Relaxed crystal structures

TmV3O9 (C2/c), relaxed in r2SCAN:
{"group": "C2/c", "cell": {"a": 14.825, "b": 7.302, "c": 10.586, "beta": 126.15}, "sites": [["Tm", "4c", 0.25, 0.25, 0], ["V", "4e", 0, 0.4571, 0.25], ["V", "8f", 0.1124, 0.1017, 0.174], ["O", "4a", 0, 0, 0], ["O", "8f", 0.0645, 0.3161, 0.1894], ["O", "8f", 0.0968, 0.4129, 0.896], ["O", "8f", 0.1524, 0.0296, 0.8263], ["O", "8f", 0.2173, 0.1311, 0.1609]]}

ScNb3O9 (C2/c), relaxed in PBE0:
{"group": "C2/c", "cell": {"a": 15.154, "b": 7.43, "c": 10.765, "beta": 126.16}, "sites": [["Sc", "4c", 0.25, 0.25, 0], ["Nb", "4e", 0, 0.4856, 0.25], ["Nb", "8f", 0.1236, 0.1052, 0.1793], ["O", "4a", 0, 0, 0], ["O", "8f", 0.0737, 0.3303, 0.1999], ["O", "8f", 0.099, 0.3754, 0.9068], ["O", "8f", 0.1693, 0.0328, 0.842], ["O", "8f", 0.2317, 0.1286, 0.1589]]}
